Relaxed surfaces of NaTcAsO5 (C2/c)

Miller indices refer to the conventional cell with roughly a = 6.8 Å, b = 8.9 Å, c = 7.3 Å, beta = 115.3°. A slab's termination, or an adsorbate's site, needn't be the most stable one. Unless it was free, the lattice is the bulk crystal's, which may come from another functional.

A (110) slab (12 As, 12 Na, 60 O and 12 Tc atoms), relaxed in r2SCAN:
96
Lattice="7.2728 0 0 2.8386 10.7296 0 0 0 28.7196" pbc="T T F"
As 5.468 1.312 7.526
As 6.887 6.676 7.526
O 3.729 4.329 7.574
O 5.149 9.694 7.574
Na 1.578 1.206 7.848
O 6.793 2.45 7.778
Na 2.996 6.57 7.849
O 8.212 7.815 7.778
O 7.631 5.286 8.292
O 9.05 10.65 8.292
O 4.198 1.831 8.732
O 5.617 7.196 8.732
O 1.859 3.149 9.069
Tc 3.676 3.646 9.125
O 3.278 8.514 9.069
Tc 5.095 9.011 9.126
Tc 7.284 3.619 9.317
Tc 8.703 8.984 9.317
O 5.422 4.069 9.653
O 6.841 9.434 9.653
O 1.68 0.149 9.901
O 3.099 5.514 9.901
O 6.987 2.043 10.597
O 8.406 7.408 10.596
As 0.387 0.527 10.943
As 1.807 5.892 10.943
Na 4.029 0.643 10.951
O 7.838 4.737 10.989
Na 5.448 6.008 10.951
O 9.257 10.102 10.989
O 3.396 3.032 11.19
O 4.816 8.396 11.19
O 1.111 0.763 12.454
O 2.53 6.128 12.454
As 4.037 3.207 12.735
O 5.301 4.345 12.747
As 5.456 8.571 12.735
O 6.72 9.71 12.747
Na 7.661 3.125 12.753
Na 9.08 8.489 12.753
O 4.738 1.702 13.093
O 6.158 7.067 13.093
O 2.774 3.582 13.813
O 4.193 8.947 13.813
O 7.671 5.034 14.04
O 9.091 10.398 14.04
Tc 0.798 0.123 14.36
Tc 4.434 0.123 14.36
Tc 2.217 5.488 14.36
Tc 5.854 5.488 14.36
O 2.616 0.578 14.68
O 4.036 5.942 14.68
O 7.514 2.029 14.906
O 8.933 7.394 14.906
O 5.549 3.909 15.627
O 6.969 9.274 15.627
O 4.987 1.266 15.973
As 6.251 2.405 15.985
Na 2.627 2.487 15.966
O 6.406 6.631 15.973
As 7.67 7.77 15.985
Na 4.046 7.851 15.966
O 1.904 4.848 16.265
O 3.323 10.213 16.265
O 6.892 2.58 17.53
O 8.311 7.945 17.53
O 2.45 0.874 17.73
O 3.869 6.239 17.73
Na 6.259 4.968 17.769
As 2.627 5.084 17.777
Na 7.678 10.333 17.769
As 4.047 10.449 17.777
O 3.301 3.569 18.123
O 4.721 8.933 18.123
O 7.189 0.098 18.819
O 8.608 5.462 18.819
O 4.866 1.542 19.066
O 6.285 6.907 19.067
Tc 3.004 1.992 19.402
Tc 4.423 7.357 19.402
Tc 6.612 1.965 19.594
Tc 8.031 7.33 19.594
O 1.156 2.462 19.651
O 2.575 7.827 19.651
O 6.09 3.78 19.988
O 7.509 9.145 19.988
O 2.657 0.326 20.428
O 4.076 5.69 20.428
O 3.495 3.161 20.942
Na 1.438 4.406 20.871
O 4.914 8.526 20.942
Na 2.856 9.771 20.871
O 6.558 1.282 21.146
O 7.978 6.647 21.146
As 4.82 4.3 21.193
As 6.239 9.664 21.193

A (11-1) slab (12 As, 12 Na, 60 O and 12 Tc atoms), relaxed in r2SCAN with the first 42 atoms held:
96
Lattice="7.5602 0 0 -3.2945 10.5986 0 0 0 29.5303" pbc="T T F"
O 1.066 4.007 11.749
O -0.581 9.307 11.749
O 2.899 1.511 11.924
O 1.252 6.81 11.924
O 6.679 2.084 12.307
O 3.509 5.012 12.326
O 5.032 7.383 12.307
O 1.861 10.311 12.326
O -1.376 4.925 12.456
O -3.023 10.225 12.456
As 6.494 0.53 12.967
As 4.847 5.829 12.967
Tc 0 3.662 13.289
Tc -1.647 8.962 13.289
As 2.714 1.495 13.612
As 1.066 6.794 13.612
O 1.376 2.399 14.123
O -0.272 7.699 14.123
O 4.052 2.313 14.252
O 0.881 5.241 14.272
O 2.404 7.612 14.252
O -0.767 10.54 14.272
O 6.308 0.514 14.655
O 4.661 5.814 14.655
O 6.494 3.317 14.83
O 4.847 8.617 14.83
Na 2.714 4.121 15.368
Na 1.066 9.421 15.368
Tc 5.427 2.025 15.738
Tc 3.78 7.325 15.738
Na -1.066 5.229 16.108
Na -2.714 10.528 16.108
O 4.361 0.734 16.646
O 2.714 6.033 16.646
O 4.547 3.537 16.821
O 2.899 8.836 16.821
O 6.803 1.738 17.223
O 0.767 4.109 17.204
O 5.156 7.038 17.223
O -0.881 9.409 17.204
O 1.919 1.652 17.353
O 0.272 6.951 17.353
O 5.381 0.159 7.593
O 4.661 2.845 7.562
O 3.733 5.458 7.593
O 3.014 8.144 7.562
As 3.148 3.853 7.902
As 1.501 9.152 7.902
As -0.525 4.929 8.377
As -2.172 10.228 8.377
Tc 5.828 1.787 8.577
Tc 4.181 7.086 8.577
O 0.038 1.13 8.759
O -1.609 6.43 8.759
O 2.395 0.32 9.405
O -1.074 3.595 9.395
O 0.748 5.619 9.405
O -2.721 8.894 9.395
O 3.016 3.84 9.694
O 1.369 9.139 9.694
O 4.933 1.377 10.041
O 3.286 6.676 10.041
Na 1.2 2.165 10.422
Na -0.447 7.464 10.422
Tc 2.086 5.236 10.802
Tc 0.438 10.535 10.802
Na 4.844 3.314 11.224
Na 3.197 8.613 11.224
As 0.582 2.557 17.888
As -1.065 7.856 17.887
Tc 3.293 0.378 18.16
Tc 1.645 5.677 18.16
As 4.395 3.56 18.519
As 2.747 8.859 18.519
O 3.013 4.431 19.018
O 1.365 9.731 19.018
O 5.714 4.402 19.11
O 4.067 9.701 19.11
O 4.161 1.986 19.166
O 2.514 7.285 19.166
O 0.423 2.563 19.544
O -1.225 7.863 19.544
O 2.186 0.039 19.743
O 0.538 5.338 19.743
Na 6.229 1.01 20.074
Na 4.582 6.309 20.073
Na 2.195 2.128 20.909
Tc -0.431 4.252 20.942
Na 0.548 7.427 20.909
Tc -2.078 9.551 20.942
O 6.053 2.951 21.272
O 4.406 8.25 21.272
O 0.434 0.278 21.689
O -1.213 5.577 21.689
O 0.906 3.861 21.931
O -0.742 9.16 21.931

A (10-1) slab (8 As, 8 Na, 40 O and 8 Tc atoms, net moment 2 μB), relaxed in r2SCAN with the first 22 atoms held:
64
Lattice="7.5602 0 0 0 8.8109 0 0 0 26.601" pbc="T T F"
O 5.822 1.858 11.845
O 2.042 2.547 11.845
Tc 4.942 0 11.906
Tc 1.162 4.405 11.906
O 0.281 6.264 11.966
O 4.061 6.953 11.966
O 2.537 4.992 13.3
O 6.317 8.224 13.3
O 3.875 0.569 13.379
Na 0.095 1.537 13.379
Na 3.875 2.869 13.379
O 0.095 3.836 13.379
As 3.875 6.028 13.379
As 0.095 7.189 13.379
O 5.213 4.992 13.457
O 1.433 8.224 13.457
O 7.47 6.264 14.791
O 3.69 6.953 14.791
Tc 2.809 0 14.851
O 1.928 1.858 14.912
O 5.708 2.547 14.912
Tc 6.589 4.405 14.851
As 5.147 6.436 7.197
As 0.726 6.269 7.288
O 6.69 5.441 7.525
O 4.25 3.626 7.633
O 5.766 8.034 7.629
O 0.391 0.836 7.688
O 1.709 4.876 7.721
Na 4.214 1.268 7.925
Na 0.197 3.119 7.93
O 4.228 6.108 8.695
Tc 3.241 4.39 8.858
O 0.632 7.116 8.868
Tc 7.144 8.722 8.937
O 2.33 2.491 9.025
O 6.09 1.831 9.075
O 0.871 0.553 10.431
As 5.95 2.794 10.445
O 4.62 3.833 10.364
O 2.263 4.934 10.425
O 6.027 8.255 10.423
O 3.562 0.587 10.496
As 2.189 1.604 10.451
O 7.322 3.809 10.5
Na 5.909 5.925 10.452
Na 2.233 7.248 10.521
Na 1.887 5.651 15.842
O 0.431 3.834 16.123
O 4.212 0.501 16.191
As 5.614 1.485 16.247
O 6.938 0.519 16.307
Na 5.725 7.328 16.325
O 5.506 5.074 16.366
O 1.776 8.022 16.406
As 1.591 2.562 16.52
O 3.01 3.79 16.514
Tc 4.515 4.154 17.633
O 5.393 2.434 17.661
O 7.212 7.044 18.076
Tc 1.133 7.892 18.091
O 1.016 0.539 18.919
O 2.25 6.91 18.887
O 4.324 4.915 19.091

A (22-1) slab (16 As, 16 Na, 80 O and 16 Tc atoms), relaxed in r2SCAN with the first 58 atoms held:
128
Lattice="11.0988 0 0 0.384 13.2061 0 0 0 27.4227" pbc="T T F"
As 4.312 4.71 11.606
As 9.861 4.71 11.606
O 1.624 8.012 11.599
O 7.174 8.012 11.599
O 5.572 5.837 11.706
O 11.122 5.837 11.706
O 3.697 0.547 11.863
O 9.246 0.547 11.863
Tc 0.707 9.65 11.922
Tc 6.257 9.65 11.922
O 2.883 5.548 11.982
O 8.432 5.548 11.982
O 1.008 0.258 12.139
O 6.557 0.258 12.139
As 2.268 1.384 12.239
As 7.817 1.384 12.239
O 5.34 11.289 12.245
O 10.889 11.289 12.245
O 4.695 3.536 12.764
O 10.244 3.536 12.764
O 2.412 10.416 12.782
O 7.961 10.416 12.782
Na 3.45 7.959 12.996
Na 8.999 7.959 12.996
Tc 5.327 12.901 13.261
Tc 10.876 12.901 13.261
Na 1.27 4.637 13.525
Na 6.82 4.637 13.525
O 2.308 2.18 13.739
O 7.857 2.18 13.739
O 5.574 9.06 13.757
O 11.123 9.06 13.757
O 4.929 1.307 14.276
O 10.479 1.307 14.276
As 2.452 11.211 14.283
As 8.001 11.211 14.283
O 3.712 12.338 14.383
O 9.261 12.338 14.383
O 1.837 7.048 14.54
O 7.386 7.048 14.54
Tc 4.012 2.946 14.599
Tc 9.562 2.946 14.599
O 1.023 12.049 14.659
O 6.572 12.049 14.659
O 4.697 6.759 14.816
O 10.246 6.759 14.816
O 3.095 4.584 14.922
O 8.645 4.584 14.922
As 0.408 7.886 14.916
As 5.957 7.886 14.916
O 2.835 10.037 15.441
O 8.384 10.037 15.441
O 0.167 3.712 15.46
O 5.717 3.712 15.46
Na 1.205 1.254 15.673
Na 6.755 1.254 15.673
Tc 3.082 6.196 15.938
Tc 8.632 6.196 15.938
O 3.183 3.865 7.62
O 8.732 3.864 7.621
O 0.942 2.508 8.41
O 6.492 2.508 8.41
Na 5.179 5.002 8.36
Na 10.729 5.003 8.36
Tc 2.441 3.114 8.962
Tc 7.991 3.114 8.963
O 3.374 1.68 9.127
O 8.923 1.679 9.128
O 0.378 7.154 9.249
O 5.927 7.154 9.249
As 4.52 8.185 9.467
As 10.069 8.184 9.467
O 1.65 4.734 9.614
O 7.199 4.734 9.614
O 3.327 6.905 9.634
O 8.876 6.905 9.634
O 4.255 3.926 10.13
O 9.804 3.926 10.13
Na 5.256 1.816 10.433
Na 10.806 1.815 10.432
O 1.337 10.302 10.465
O 6.886 10.302 10.465
Tc 1.669 6.399 10.576
Tc 7.219 6.399 10.576
Na 3.423 11.347 10.927
Na 8.972 11.348 10.928
O 1.875 2.559 11.107
O 7.424 2.559 11.107
O 4.646 8.872 11.159
O 10.195 8.872 11.159
Na 4.899 11.121 16.151
Na 10.448 11.122 16.152
O 3.305 2.244 16.343
O 8.855 2.243 16.344
O 0.509 8.714 16.394
O 6.059 8.714 16.394
O 1.416 5.775 16.916
O 6.966 5.775 16.916
O 3.143 7.878 16.966
O 8.694 7.878 16.966
As 0.264 4.412 17.089
As 5.814 4.411 17.089
O 4.747 0.142 17.276
O 10.297 0.14 17.273
O 4.365 5.445 17.252
O 9.914 5.446 17.252
O 1.308 11.204 17.326
O 6.856 11.204 17.328
Tc 2.252 9.385 17.406
Tc 7.801 9.384 17.406
O 1.837 0.748 17.821
O 7.389 0.745 17.82
As 3.659 1.425 17.838
As 9.209 1.423 17.837
Na 5.247 7.451 18.127
Na 10.798 7.451 18.127
O 3.859 10.247 18.151
O 9.407 10.249 18.152
Tc 1.126 12.578 18.433
Tc 6.675 12.578 18.434
O 1.472 8.992 18.875
O 7.022 8.99 18.875
O 2.542 12.072 19.693
O 8.091 12.072 19.695
O 5.328 12.151 19.681
O 10.878 12.153 19.68
As 3.904 11.008 19.792
As 9.454 11.009 19.793
